Relaxed structures: In0.25Ga0.75As/Al0.8125Ga0.1875As0.75Sb0.25 on GaAs(001)

Each layer is strained to the substrate's lattice, and an alloy is one quasirandom cell.

A superlattice of the two layers (Al19As41Ga22In7Sb7), relaxed in r2SCAN:
96
Lattice="7.9917 0 0 0 7.9917 0 0 0 35.317" pbc="T T T"
Ga 7.949 3.981 0.634
In 7.949 0.008 0.712
Ga 4.031 3.901 0.732
Ga 4.049 0.079 0.814
As 1.968 3.969 2.014
As 2.072 0.022 2.159
As 6.013 3.964 2.195
As 5.935 0.029 2.339
In 1.978 2.036 3.725
Ga 6.001 2.028 3.733
In 2.006 5.952 3.674
Ga 5.98 5.963 3.653
As 4.08 2.017 5.228
As 4.103 5.974 5.183
As 7.881 5.984 5.171
As 7.895 2.006 5.258
Ga 4.042 4.014 6.605
Ga 7.934 4.024 6.624
Ga 4.044 7.973 6.596
Ga 7.938 7.962 6.613
As 2.008 4.085 7.934
As 2 7.9 7.954
As 5.971 4.001 8.07
As 5.986 7.99 8.088
In 2.017 2.011 9.477
Ga 5.974 2.017 9.479
Ga 2.019 5.975 9.459
Ga 5.978 5.98 9.476
As 7.983 5.904 10.841
As 7.883 2.098 10.938
As 4.012 5.988 10.919
As 4.104 2.003 11.017
Ga 4.043 4.023 12.394
Ga 7.925 4.027 12.396
Ga 4.056 7.965 12.367
In 7.929 7.969 12.386
As 1.991 4.011 13.699
As 2.101 7.987 13.751
As 5.976 4.028 13.925
As 5.886 7.968 13.969
In 2.031 2.009 15.326
Ga 5.946 1.995 15.339
In 2.015 5.993 15.356
Ga 5.96 6.004 15.402
As 7.895 1.954 16.793
As 4.079 1.991 16.905
As 4.071 6.011 16.928
As 7.903 6.041 16.87
Al 7.95 3.967 18.132
Al 7.97 0.038 18.31
Ga 4.045 3.997 18.271
Ga 4.018 0.009 18.37
As 1.97 0.038 19.763
As 6.025 0.04 19.782
Sb 1.96 3.968 19.771
Sb 6.044 3.972 19.866
Al 1.883 6.102 21.253
Al 6.105 6.139 21.275
Al 1.995 1.899 21.366
Al 5.999 1.864 21.384
As 4.003 1.925 22.793
As 7.988 1.945 22.798
Sb 3.997 6.022 22.765
As 7.987 6.051 22.798
Al 4.103 3.882 24.235
Al 7.907 3.994 24.153
Al 0.001 0.006 24.28
Ga 3.991 0.054 24.354
As 1.976 0.016 25.72
As 6.013 0.01 25.714
Sb 1.989 3.989 25.731
As 6.025 3.981 25.728
Al 5.997 6.019 27.138
Al 1.987 1.884 27.245
Al 6.008 1.97 27.153
Al 1.997 6.117 27.229
As 4.017 1.934 28.594
As 7.971 1.927 28.601
As 4.018 6.063 28.593
As 7.971 6.062 28.608
Al 0.013 3.982 29.884
Ga 3.991 4.001 29.895
Ga 4.019 0.002 30.132
Al 7.977 0.018 30.122
Sb 2.008 3.976 31.522
Sb 5.992 3.973 31.491
As 1.988 0.026 31.556
As 6.011 0.029 31.569
Al 1.926 6.084 33.032
Al 6.073 6.072 32.996
Al 2.03 1.915 33.121
Al 5.969 1.927 33.094
As 7.977 2.054 34.454
As 7.973 5.934 34.474
As 4.021 1.952 34.577
Sb 4.024 6.024 34.575
